Relaxed structures from a DFT study of interstitial H in amorphous In-Ga-Zn oxide (In:Ga:Zn = 2:3:1)

They can include metastable forms and reference structures, such as a clean host or a free molecule. Learned potentials proposed many of the starting structures, and made any amorphous part.

A periodic cell (Ga36HIn24O102Zn12, charge -1), relaxed in r2SCAN:
175
Lattice="13.1329 0 0 0 13.1329 0 0 0 13.1329" pbc="T T T"
O 9.53 3.736 0.234
O 3.808 1.948 0.289
Ga 9.927 1.895 0.415
In 7.378 3.705 0.47
In 7.347 7.221 0.513
O 12.482 9.089 0.488
Ga 5.161 9.401 0.475
Ga 3.942 12.373 0.532
O 0.426 0.039 0.619
O 10.261 11.542 0.643
Ga 7.05 0.006 0.833
Ga 12.782 1.652 0.813
O 3.656 5.196 0.823
O 11.761 5.321 0.804
O 8.192 1.489 1.147
In 12.603 7.218 1.13
In 8.328 10.327 1.093
Zn 2.73 6.844 1.186
O 0.75 3.026 1.334
O 2.007 10.646 1.426
O 4.862 11.03 1.355
O 11.138 1.015 1.62
O 9.18 6.677 1.56
O 6.649 9.02 1.618
Ga 9.97 4.967 1.66
O 3.815 8.418 1.706
O 5.792 3.19 1.822
Ga 4.379 1.664 2.022
O 3.286 0.064 2.051
O 7.522 11.893 2.145
Ga 11.042 12.271 2.148
O 1.003 6.219 2.184
O 6.128 6.37 2.176
O 5.903 0.65 2.428
Zn 13.002 4.457 2.414
In 1.302 12.391 2.418
O 8.293 4.221 2.484
In 4.613 4.767 2.68
Ga 2.877 9.686 2.717
O 12.521 11.291 2.724
O 9.438 9.839 2.804
Zn 9.81 7.988 2.946
Zn 5.418 8.049 2.967
In 7.266 2.237 3.107
O 3.499 2.816 3.18
O 11.09 4.825 3.213
O 11.839 8.002 3.155
In 5.662 11.696 3.224
O 1.396 8.803 3.499
In 7.553 5.86 3.64
O 9.92 12.399 3.634
O 0.847 0.848 3.713
Ga 12.77 9.659 3.711
Ga 1.827 2.369 3.802
O 3.364 6.275 3.809
Ga 1.651 6.961 3.779
O 4.167 10.188 3.901
O 0.87 3.877 4.005
Ga 8.825 10.87 4.185
O 8.892 2.103 4.306
O 5.795 4.885 4.4
Zn 11.809 6.513 4.429
O 8.826 7.278 4.438
O 1.886 11.659 4.457
Ga 10.092 0.803 4.616
O 6.989 10.626 4.577
O 11.468 2.096 4.841
O 6.14 2.324 4.939
In 10.185 3.787 4.87
O 5.717 7.828 4.868
O 4.731 12.558 4.933
O 0.536 6.407 5.097
O 8.311 4.702 5.438
O 12.542 10.06 5.444
Ga 3.466 11.267 5.406
Ga 1.377 0.028 5.464
In 4.526 1.319 5.589
O 2.441 1.687 5.618
Ga 0.962 4.699 5.623
In 4.55 6.144 5.599
Ga 5.987 9.465 5.658
O 9.629 10.577 5.82
Ga 6.732 3.788 5.913
O 11.055 5.567 5.896
Zn 9.25 6.366 6.095
O 10.382 0.174 6.321
In 11.502 11.547 6.312
O 2.623 4.503 6.436
O 13.041 0.238 6.546
O 4.373 10.016 6.508
Ga 11.616 1.712 6.662
O 0.073 3.555 6.847
Zn 8.866 9.198 6.753
O 5.677 4.927 6.93
O 2.55 12.245 6.92
O 10.436 3.309 7.118
O 3.481 7.118 7.084
O 6.989 9.264 7.208
O 7.471 2.551 7.348
Zn 1.86 2.701 7.269
O 9.45 7.616 7.499
O 4.756 1.234 7.658
Ga 3.64 8.822 7.69
In 11.877 4.905 7.788
O 0.417 6.292 7.964
O 1.864 9.232 7.999
Zn 1.406 11.078 8.052
Ga 8.948 3.302 8.165
In 2.452 5.635 8.217
O 12.559 11.453 8.312
O 11.635 1.386 8.451
O 8.391 5.03 8.476
Ga 12.992 0.169 8.628
Ga 6.282 1.745 8.555
O 1.399 1.337 8.719
Ga 0.774 7.953 8.723
In 6.359 5.312 8.81
In 3.388 0.154 8.858
Ga 9.041 6.698 9.03
Ga 6.584 8.872 8.953
O 2.395 3.676 9.184
O 4.747 8.784 9.184
O 10.823 5.882 9.259
O 5.909 3.343 9.435
O 4.302 5.435 9.367
O 7.176 7.168 9.396
O 12.466 8.696 9.567
O 4.671 11.822 9.741
O 7.051 0.556 9.814
O 1.98 11.967 9.775
O 9.249 2.63 9.86
O 1.984 7.033 9.92
Ga 4.122 3.449 9.964
Ga 1.068 2.691 10.074
O 12.512 3.528 10.112
O 7.5 10.054 10.072
Zn 12.163 10.648 10.065
H 4.167 5.9 10.236
Ga 11.452 7.314 10.227
O 4.118 1.582 10.381
In 11.168 1.836 10.448
O 9.699 7.844 10.42
O 12.475 0.176 10.496
Ga 8.035 1.686 10.887
Ga 3.408 11.025 10.853
In 6.334 11.717 10.981
In 4.056 8.009 11.059
Ga 8.93 9.38 11.055
O 10.335 10.642 11.077
O 2.532 9.442 11.191
Ga 1.211 6.522 11.5
O 12.447 6.542 11.546
O 1.424 1.953 11.692
O 4.217 3.932 11.745
In 0.994 12.933 11.705
O 9.56 0.998 11.835
O 13.115 10.969 11.758
O 5.004 10.22 11.881
Ga 4.998 1.77 12.011
O 6.787 2.384 12.033
O 1.231 4.761 11.99
Zn 9.615 12.22 11.996
In 12.268 4.424 12.09
O 2.831 12.104 12.274
Ga 4.84 5.654 12.457
O 7.762 11.921 12.529
O 11.692 2.419 12.587
O 6.701 5.41 12.648
O 5.402 7.696 12.737
O 5.491 0.046 12.767
O 8.511 8.877 12.756
In 1.26 9.697 12.844
Zn 11.515 10.451 12.81
In 2.412 3.417 13.036
O 1.51 7.555 12.988

A periodic cell (Ga36HIn24O102Zn12, charge -1), relaxed in HSE06:
175
Lattice="13.1329 0 0 0 13.1329 0 0 0 13.1329" pbc="T T T"
O 9.517 3.74 0.236
O 3.816 1.982 0.303
Ga 9.912 1.9 0.416
O 12.492 9.051 0.439
In 7.373 3.728 0.472
In 7.311 7.252 0.503
Ga 5.205 9.48 0.459
Ga 3.965 12.39 0.52
O 0.418 0.035 0.616
O 10.273 11.527 0.651
Ga 7.048 0.025 0.828
Ga 12.759 1.635 0.808
O 3.654 5.18 0.819
O 11.76 5.345 0.795
O 8.18 1.503 1.147
In 8.34 10.342 1.107
Zn 2.743 6.845 1.169
In 12.616 7.218 1.151
O 0.707 3.031 1.295
O 1.972 10.625 1.435
O 4.811 11.04 1.409
O 9.158 6.679 1.524
O 11.121 1.003 1.612
Ga 9.967 4.983 1.643
O 6.662 9.055 1.633
O 3.822 8.417 1.698
O 5.805 3.206 1.829
O 3.271 0.081 2.025
Ga 4.377 1.665 2.028
O 7.493 11.899 2.119
O 1.011 6.228 2.192
O 6.124 6.394 2.173
Ga 11.034 12.265 2.16
Zn 13.009 4.448 2.416
In 1.308 12.392 2.408
O 5.896 0.664 2.462
O 8.296 4.224 2.474
In 4.616 4.775 2.675
Ga 2.895 9.688 2.704
O 12.518 11.293 2.724
O 9.424 9.849 2.823
Zn 9.8 7.992 2.908
Zn 5.431 8.08 2.958
In 7.25 2.244 3.109
O 11.841 8.012 3.142
O 3.495 2.832 3.159
O 11.082 4.816 3.198
In 5.669 11.702 3.237
O 1.409 8.804 3.509
In 7.552 5.846 3.607
O 9.909 12.398 3.645
O 0.872 0.842 3.712
Ga 12.788 9.667 3.712
Ga 1.856 2.356 3.825
O 3.367 6.266 3.829
Ga 1.663 6.966 3.784
O 4.168 10.184 3.912
O 0.876 3.849 4.003
Ga 8.838 10.861 4.222
O 8.871 2.099 4.3
O 5.799 4.908 4.386
Zn 11.816 6.503 4.401
O 8.825 7.248 4.383
O 1.89 11.659 4.452
Ga 10.067 0.803 4.628
O 6.997 10.649 4.603
O 11.433 2.098 4.847
O 6.113 2.346 4.944
In 10.168 3.787 4.856
O 5.727 7.864 4.871
O 4.733 12.54 4.945
O 0.535 6.384 5.078
O 8.31 4.698 5.428
O 12.528 10.078 5.434
Ga 3.458 11.253 5.409
Ga 1.382 0.019 5.464
In 4.55 1.287 5.614
O 2.468 1.668 5.618
Ga 0.964 4.682 5.611
In 4.591 6.192 5.584
Ga 5.976 9.492 5.677
Ga 6.733 3.798 5.908
O 11.036 5.573 5.867
O 9.634 10.582 5.859
Zn 9.242 6.393 6.055
O 10.387 0.169 6.322
In 11.51 11.553 6.324
O 13.042 0.243 6.54
O 2.595 4.471 6.455
O 4.349 9.996 6.522
Ga 11.604 1.716 6.664
O 0.05 3.558 6.833
Zn 8.83 9.251 6.829
O 5.699 4.963 6.909
O 2.546 12.234 6.918
O 10.43 3.318 7.116
O 3.498 7.102 7.09
O 6.952 9.303 7.247
Zn 1.836 2.688 7.266
O 7.471 2.556 7.351
O 9.391 7.618 7.483
O 4.772 1.2 7.668
In 11.865 4.932 7.732
Ga 3.641 8.801 7.72
O 0.426 6.285 7.951
O 1.867 9.211 8.02
Zn 1.426 11.066 8.073
Ga 8.95 3.303 8.17
In 2.449 5.621 8.203
O 12.571 11.459 8.315
O 11.635 1.383 8.451
O 8.374 5.012 8.524
Ga 12.992 0.173 8.624
Ga 6.291 1.737 8.553
O 1.405 1.323 8.719
Ga 0.773 7.934 8.726
In 6.346 5.303 8.799
In 3.404 0.126 8.867
Ga 9.022 6.693 9.015
Ga 6.561 8.865 8.987
O 2.38 3.667 9.191
O 10.819 5.898 9.197
O 4.728 8.747 9.233
O 4.288 5.409 9.349
O 5.883 3.338 9.402
O 7.155 7.154 9.38
O 12.464 8.671 9.568
O 4.7 11.816 9.719
O 7.073 0.566 9.817
O 2.017 11.942 9.787
O 9.261 2.611 9.852
Ga 4.104 3.411 9.937
O 1.973 7.013 9.925
Ga 1.065 2.666 10.079
O 7.51 10.042 10.081
Zn 12.163 10.63 10.062
O 12.519 3.497 10.154
H 4.138 5.841 10.217
Ga 11.44 7.291 10.213
O 4.134 1.559 10.379
In 11.174 1.832 10.448
O 9.689 7.83 10.412
O 12.497 0.188 10.494
Ga 8.048 1.696 10.898
Ga 3.471 11.03 10.891
In 6.374 11.755 10.944
In 4.052 7.914 11.1
Ga 8.937 9.37 11.068
O 10.341 10.634 11.078
O 2.636 9.427 11.272
Ga 1.19 6.497 11.496
O 12.439 6.488 11.502
O 1.437 1.931 11.691
O 4.211 3.874 11.723
O 0.005 10.95 11.75
In 1.001 12.916 11.707
O 9.567 1.001 11.837
O 5.049 10.419 11.94
Ga 4.997 1.812 12.017
O 6.796 2.419 12.02
O 1.237 4.748 12.007
Zn 9.621 12.215 12.008
In 12.288 4.4 12.117
O 2.834 12.121 12.279
Ga 4.791 5.579 12.417
O 7.766 11.962 12.514
O 11.673 2.417 12.595
O 6.645 5.428 12.675
O 5.489 7.876 12.665
O 5.497 0.105 12.805
O 8.533 8.898 12.776
In 1.274 9.679 12.84
Zn 11.53 10.443 12.811
In 2.385 3.384 13.042
O 1.506 7.534 12.971

A periodic cell (Ga36HIn24O102Zn12, charge -1), relaxed in r2SCAN:
175
Lattice="13.1329 0 0 0 13.1329 0 0 0 13.1329" pbc="T T T"
O 3.977 2.04 0.239
Ga 5.113 9.307 0.189
O 9.677 3.769 0.295
O 12.549 8.813 0.259
Ga 4.012 12.231 0.438
Ga 9.993 1.898 0.464
In 7.974 7.299 0.52
In 7.478 3.799 0.58
O 10.37 11.504 0.631
O 0.383 13.031 0.622
Ga 7.139 0.064 0.844
Ga 12.811 1.534 0.924
O 12.012 5.083 1.035
In 8.34 10.407 0.974
O 6.694 9.001 1.092
O 8.247 1.551 1.184
H 4.816 5.864 1.194
Zn 2.736 6.723 1.217
O 2.032 10.504 1.327
O 4.852 10.886 1.302
In 12.101 7.221 1.396
O 2.68 4.773 1.474
O 9.877 6.797 1.519
O 0.947 2.693 1.556
O 11.151 0.977 1.693
O 3.943 8.314 1.651
Ga 10.149 4.889 1.819
O 5.814 3.276 1.877
O 3.314 13.118 1.909
Ga 4.378 1.572 1.973
Zn 0.607 4.647 2.141
O 7.512 11.897 2.111
O 0.88 6.632 2.165
O 6.898 6.707 2.179
Ga 11.105 12.231 2.163
O 5.944 0.685 2.415
In 1.341 12.263 2.371
O 8.39 4.289 2.513
Ga 2.996 9.62 2.625
Zn 5.674 8.073 2.729
O 9.259 9.768 2.749
O 12.541 11.199 2.743
In 4.29 4.548 2.793
In 7.21 2.315 3.189
In 5.617 11.752 3.167
O 3.51 2.535 3.303
Zn 9.804 8.041 3.268
O 11.819 8.117 3.416
Ga 1.639 2.303 3.511
O 10.924 4.988 3.489
O 0.725 0.744 3.627
O 1.511 8.927 3.648
O 9.915 12.383 3.594
In 7.599 5.821 3.834
O 3.246 6.292 3.845
Ga 1.588 7.08 3.837
O 4.172 10.283 3.849
O 0.954 3.922 3.944
Ga 12.883 9.71 3.89
Ga 8.788 10.9 4.115
O 5.685 5.025 4.227
O 8.84 2.083 4.36
O 1.856 11.683 4.42
O 6.957 10.715 4.522
Ga 10.056 0.774 4.61
Zn 11.786 6.455 4.58
O 8.803 7.344 4.734
O 5.724 7.941 4.683
O 11.423 2.051 4.886
O 4.685 12.669 4.88
O 6.054 2.452 5.002
In 10.176 3.755 5.005
O 0.525 6.385 5.136
Ga 3.445 11.348 5.349
Ga 1.278 0.038 5.412
In 4.375 1.438 5.531
O 8.241 4.648 5.526
In 4.59 6.31 5.478
O 2.294 1.653 5.578
Ga 0.962 4.657 5.615
Ga 5.949 9.54 5.564
O 12.693 10.166 5.614
O 9.653 10.451 5.684
Ga 6.699 3.742 6.132
O 11.043 5.523 6.089
O 10.314 0.118 6.321
Zn 9.251 6.23 6.332
Zn 8.802 8.964 6.432
O 4.345 10.067 6.426
In 11.417 11.5 6.399
O 2.556 4.39 6.542
O 13.013 0.244 6.596
Ga 11.55 1.649 6.71
O 13.12 3.512 6.799
O 5.647 5.074 6.87
O 2.519 12.244 6.887
O 3.482 7.138 7.021
O 6.967 9.23 7.092
Zn 1.756 2.638 7.211
O 10.34 3.234 7.199
O 7.309 2.619 7.573
O 9.514 7.668 7.564
Ga 3.617 8.864 7.581
O 4.629 1.423 7.663
In 11.908 4.823 7.911
O 0.465 6.216 7.98
O 1.843 9.193 7.994
Zn 1.367 11.051 7.966
In 2.567 5.623 8.245
Ga 8.859 3.372 8.267
O 12.553 11.446 8.346
O 8.319 5.143 8.403
O 11.592 1.303 8.493
Ga 13.03 0.166 8.672
Ga 0.745 7.896 8.689
In 3.331 0.218 8.771
O 1.4 1.456 8.761
Ga 5.974 1.97 8.839
In 6.241 5.593 8.77
Ga 6.602 8.992 8.88
Ga 9.043 6.751 9.063
O 4.743 8.887 9.066
O 10.8 5.835 9.332
O 7.206 7.324 9.407
O 2.478 3.868 9.475
O 5.885 3.7 9.572
O 4.306 5.891 9.604
O 12.481 8.627 9.608
O 1.963 12.021 9.688
O 4.701 11.986 9.69
O 6.962 0.731 9.959
O 9.284 2.748 9.953
O 1.883 6.989 9.974
O 7.548 10.14 10.035
O 12.511 3.509 10.145
Zn 12.229 10.608 10.079
Ga 1.14 2.784 10.175
Ga 4.183 3.937 10.279
Ga 11.459 7.265 10.288
O 4.332 1.878 10.382
O 12.51 0.164 10.537
In 11.201 1.821 10.466
O 9.721 7.845 10.457
In 3.785 7.807 10.642
Ga 3.475 11.052 10.741
In 6.395 11.821 10.938
Ga 8.086 1.79 10.961
O 2.579 9.487 11.015
Ga 9.024 9.461 10.957
O 10.42 10.703 11.016
Ga 1.127 6.376 11.563
O 12.382 6.45 11.644
O 1.511 1.898 11.723
In 1.016 12.872 11.724
O 5.054 10.366 11.787
O 0.059 10.879 11.774
O 9.608 1.035 11.865
Ga 5.152 1.698 12.005
O 4.183 4.487 12.043
O 1.132 4.616 12.023
Zn 9.749 12.245 11.989
O 6.85 2.519 12.118
In 12.159 4.364 12.182
O 2.916 12.155 12.159
O 5.04 7.605 12.26
O 7.868 11.98 12.499
O 11.781 2.333 12.673
O 7.094 5.605 12.683
O 2.052 7.447 12.695
O 8.909 8.955 12.725
In 1.338 9.485 12.732
O 5.584 0.024 12.778
Ga 5.235 5.83 12.796
Zn 11.603 10.345 12.851
In 2.426 3.351 13.067

A periodic cell (Ga36HIn24O102Zn12, charge -1), relaxed in HSE06:
175
Lattice="13.1329 0 0 0 13.1329 0 0 0 13.1329" pbc="T T T"
O 3.999 2.058 0.247
O 12.547 8.798 0.236
Ga 5.112 9.299 0.206
O 9.671 3.747 0.303
Ga 4.017 12.225 0.441
Ga 9.989 1.885 0.466
In 7.962 7.285 0.523
In 7.483 3.788 0.58
O 10.365 11.482 0.643
O 0.403 13.036 0.622
Ga 7.134 0.054 0.85
Ga 12.805 1.522 0.917
O 12.019 5.096 1.01
In 8.333 10.395 0.992
O 6.696 8.996 1.1
O 8.243 1.531 1.181
H 4.788 5.868 1.183
Zn 2.732 6.72 1.206
O 2.014 10.496 1.337
O 4.841 10.882 1.316
In 12.113 7.215 1.375
O 0.937 2.689 1.542
O 2.684 4.765 1.472
O 9.88 6.782 1.479
O 11.15 0.954 1.681
O 3.944 8.317 1.657
Ga 10.155 4.883 1.799
O 5.834 3.279 1.886
O 3.304 13.118 1.895
Ga 4.374 1.557 1.972
Zn 0.609 4.653 2.133
O 6.863 6.684 2.148
O 7.492 11.884 2.106
O 0.88 6.633 2.168
Ga 11.086 12.221 2.175
O 5.937 0.678 2.427
In 1.34 12.262 2.377
O 8.4 4.268 2.495
Ga 2.998 9.623 2.624
Zn 5.676 8.058 2.746
O 12.537 11.206 2.741
In 4.285 4.538 2.788
O 9.265 9.795 2.769
In 7.19 2.297 3.196
Zn 9.809 8.044 3.209
In 5.621 11.74 3.176
O 3.502 2.542 3.269
Ga 1.643 2.312 3.44
O 11.824 8.111 3.377
O 10.945 4.935 3.457
O 0.757 0.754 3.628
O 1.51 8.926 3.648
O 9.909 12.391 3.615
In 7.581 5.762 3.779
Ga 1.593 7.082 3.837
O 4.166 10.294 3.847
O 0.97 3.914 3.931
O 3.244 6.291 3.857
Ga 12.878 9.704 3.873
O 5.664 5.038 4.209
Ga 8.796 10.899 4.15
O 8.814 2.077 4.361
O 1.863 11.701 4.428
Zn 11.8 6.42 4.516
O 6.966 10.721 4.543
Ga 10.038 0.785 4.629
O 8.796 7.25 4.577
O 5.72 7.96 4.709
O 11.389 2.073 4.892
O 4.7 12.656 4.889
O 6.038 2.467 5.013
In 10.145 3.769 4.997
O 0.523 6.364 5.116
Ga 1.306 0.064 5.409
Ga 3.447 11.347 5.351
O 8.234 4.65 5.525
In 4.601 6.318 5.473
In 4.408 1.405 5.575
O 2.345 1.642 5.611
Ga 0.986 4.646 5.596
Ga 5.956 9.552 5.585
O 12.651 10.164 5.586
O 9.656 10.527 5.742
O 11.011 5.554 6.043
Ga 6.715 3.74 6.149
Zn 9.247 6.341 6.218
O 10.334 0.14 6.332
O 4.331 10.048 6.419
In 11.469 11.553 6.39
O 13.026 0.257 6.581
O 2.548 4.391 6.56
Ga 11.553 1.682 6.71
Zn 8.815 9.199 6.701
O 13.115 3.53 6.785
O 5.666 5.088 6.858
O 2.538 12.236 6.899
O 3.492 7.124 7.024
Zn 1.753 2.639 7.211
O 10.345 3.265 7.2
O 6.941 9.337 7.155
O 9.447 7.688 7.544
O 7.322 2.621 7.587
Ga 3.606 8.85 7.576
O 4.661 1.379 7.688
In 11.898 4.88 7.827
O 0.472 6.227 7.973
O 1.838 9.186 7.99
Zn 1.389 11.051 7.986
In 2.56 5.622 8.249
Ga 8.871 3.383 8.279
O 12.571 11.469 8.345
O 11.614 1.325 8.49
O 8.293 5.126 8.476
Ga 13.041 0.185 8.667
Ga 0.74 7.898 8.69
In 3.35 0.188 8.769
O 1.419 1.447 8.762
In 6.221 5.587 8.766
Ga 5.99 1.961 8.854
Ga 6.559 8.999 8.924
Ga 9.021 6.743 9.042
O 4.708 8.884 9.078
O 10.804 5.862 9.259
O 7.178 7.326 9.378
O 5.859 3.697 9.548
O 2.469 3.869 9.482
O 4.293 5.89 9.6
O 12.467 8.622 9.595
O 1.992 12.014 9.699
O 4.715 11.976 9.716
O 9.3 2.719 9.948
O 6.974 0.727 9.973
O 1.875 6.993 9.975
O 7.542 10.13 10.06
Zn 12.225 10.607 10.074
Ga 1.15 2.763 10.179
O 12.529 3.479 10.195
Ga 4.173 3.924 10.276
Ga 11.447 7.253 10.266
O 4.345 1.878 10.397
O 9.707 7.833 10.437
O 12.539 0.182 10.531
In 11.212 1.818 10.466
In 3.768 7.799 10.648
Ga 3.481 11.047 10.761
Ga 8.104 1.779 10.967
Ga 9.019 9.442 10.973
O 2.59 9.485 11.043
O 10.411 10.688 11.02
In 6.396 11.813 10.957
Ga 1.116 6.38 11.56
O 12.376 6.42 11.601
O 1.532 1.897 11.732
In 1.025 12.872 11.731
O 5.06 10.369 11.813
O 0.06 10.882 11.772
O 9.621 1.021 11.864
Ga 5.166 1.703 12.012
O 4.19 4.482 12.033
O 1.15 4.631 12.05
Zn 9.736 12.228 12.008
O 6.867 2.517 12.115
In 12.199 4.343 12.186
O 2.913 12.146 12.172
O 5.021 7.598 12.259
O 7.858 11.968 12.509
O 11.778 2.331 12.686
O 7.09 5.593 12.691
O 2.023 7.453 12.698
O 8.886 8.943 12.735
In 1.332 9.491 12.737
O 5.585 0.028 12.791
Ga 5.237 5.823 12.789
Zn 11.604 10.34 12.846
In 2.443 3.352 13.063

A periodic cell (Ga36HIn24O102Zn12, charge -1), relaxed in r2SCAN:
175
Lattice="13.1329 0 0 0 13.1329 0 0 0 13.1329" pbc="T T T"
Ga 5.186 9.097 0.233
O 3.928 2.051 0.324
O 9.588 3.715 0.352
Ga 9.974 1.883 0.491
O 12.591 8.943 0.49
Ga 3.965 12.022 0.496
O 0.459 0.05 0.64
In 7.447 3.741 0.602
O 6.959 8.654 0.642
O 10.39 11.656 0.595
Ga 12.837 1.673 0.863
O 11.904 5.108 0.897
In 8.345 10.279 0.927
Ga 7.133 13.102 0.867
O 3.602 5.153 1.066
Zn 2.609 6.819 1.165
O 2.096 10.67 1.239
O 8.238 1.46 1.25
In 12.159 7.194 1.34
O 4.983 10.734 1.31
O 0.896 2.936 1.495
O 9.96 6.879 1.485
O 11.21 1.082 1.716
H 6.455 7.276 1.656
O 3.81 8.335 1.668
Ga 10.091 4.984 1.762
Ga 4.364 1.479 2.002
O 5.885 3.21 1.967
O 3.375 13.002 1.969
O 7.519 11.766 2.129
Ga 11.116 12.313 2.126
O 0.897 6.368 2.169
O 6.054 6.695 2.341
O 5.936 0.579 2.448
Zn 13.105 4.496 2.438
In 1.327 12.366 2.389
O 8.365 4.563 2.488
Ga 2.886 9.701 2.563
O 9.377 9.847 2.705
O 12.557 11.297 2.737
In 4.464 4.547 2.837
Zn 9.808 8.06 3.094
In 7.207 2.15 3.209
O 3.524 2.623 3.212
In 5.637 11.604 3.18
O 11.179 4.878 3.341
Zn 4.796 7.866 3.344
O 11.841 8.12 3.379
O 1.428 8.905 3.483
O 9.916 12.456 3.56
O 0.829 0.835 3.693
Ga 1.774 2.366 3.77
In 7.429 5.95 3.768
Ga 1.587 7.064 3.759
Ga 12.828 9.739 3.814
O 4.126 10.115 3.848
O 3.341 6.412 3.859
O 1.044 3.991 4.018
Ga 8.796 10.925 4.061
O 8.911 2.174 4.271
O 5.688 4.929 4.422
O 1.879 11.678 4.392
Ga 10.122 0.854 4.546
O 8.748 7.346 4.497
O 6.973 10.566 4.529
Zn 11.813 6.556 4.556
O 11.46 2.158 4.883
In 10.176 3.85 4.935
O 4.714 12.548 4.869
O 6.101 2.34 5.039
O 0.562 6.476 5.132
O 5.661 7.768 5.071
Ga 3.436 11.27 5.35
Ga 1.354 0.034 5.458
O 8.247 4.721 5.48
O 12.661 10.186 5.542
O 2.415 1.711 5.621
In 4.489 1.269 5.654
Ga 1.019 4.785 5.673
In 4.428 6.043 5.736
Ga 6.017 9.462 5.698
O 9.656 10.588 5.679
O 11.017 5.608 5.993
Ga 6.734 3.759 6.058
Zn 9.205 6.38 6.134
O 10.334 0.2 6.266
In 11.476 11.592 6.346
O 2.691 4.574 6.481
O 4.371 10.058 6.453
O 13.027 0.306 6.551
Ga 11.532 1.697 6.693
Zn 8.868 9.269 6.683
O 2.535 12.265 6.84
O 0.118 3.638 6.855
O 5.642 4.909 7.009
O 3.408 7.156 7.135
O 10.396 3.333 7.183
O 7.016 9.423 7.248
Zn 1.857 2.724 7.267
O 7.434 2.599 7.481
O 9.405 7.689 7.464
Ga 3.607 8.886 7.61
O 4.714 1.321 7.732
In 11.887 4.903 7.856
O 0.442 6.289 7.969
O 1.839 9.259 7.977
Zn 1.412 11.122 8
Ga 8.914 3.407 8.263
In 2.514 5.658 8.342
O 12.593 11.507 8.294
O 11.593 1.355 8.471
O 8.29 5.124 8.499
Ga 13.028 0.213 8.632
O 1.413 1.429 8.74
Ga 6.185 1.888 8.705
Ga 0.737 7.977 8.678
In 6.232 5.495 8.892
In 3.382 0.286 8.992
Ga 8.996 6.784 9
Ga 6.562 8.989 8.974
O 4.708 8.883 9.112
O 2.436 3.749 9.284
O 10.773 5.929 9.259
O 7.159 7.301 9.413
O 5.865 3.525 9.556
O 4.282 5.812 9.643
O 12.479 8.719 9.587
O 1.98 12.025 9.725
O 4.702 11.92 9.761
O 6.987 0.686 9.924
O 9.254 2.718 9.942
O 1.857 7.016 9.976
Ga 1.082 2.746 10.143
O 12.492 3.534 10.099
O 7.469 10.137 10.127
Zn 12.173 10.742 10.057
Ga 4.126 3.71 10.152
Ga 11.418 7.361 10.219
O 9.703 8.032 10.266
O 12.55 0.226 10.5
O 4.163 1.75 10.469
In 11.165 1.819 10.468
O 10.299 11.073 10.573
In 3.758 7.811 10.667
Ga 9.128 9.686 10.816
Ga 3.442 10.995 10.77
Ga 8.044 1.767 10.977
O 2.477 9.471 10.982
In 6.337 11.753 11.045
Ga 1.04 6.454 11.549
O 12.306 6.531 11.592
O 1.463 1.938 11.726
In 0.993 12.88 11.744
O 4.984 10.196 11.836
O 13.019 10.928 11.816
O 9.569 1.067 11.892
O 4.013 4.243 11.879
O 1.119 4.699 12.021
Zn 9.738 12.273 11.97
Ga 5.059 1.621 12.068
In 12.141 4.403 12.088
O 6.782 2.396 12.162
O 2.904 12.131 12.175
O 4.713 7.388 12.418
O 7.845 11.951 12.534
O 11.746 2.377 12.618
O 9.498 9.307 12.606
O 1.803 7.546 12.748
In 1.246 9.595 12.708
Ga 4.902 5.573 12.807
In 8.392 7.13 12.805
O 5.515 13.069 12.833
O 6.7 5.437 12.877
Zn 11.389 10.204 12.917
In 2.387 3.395 13.074
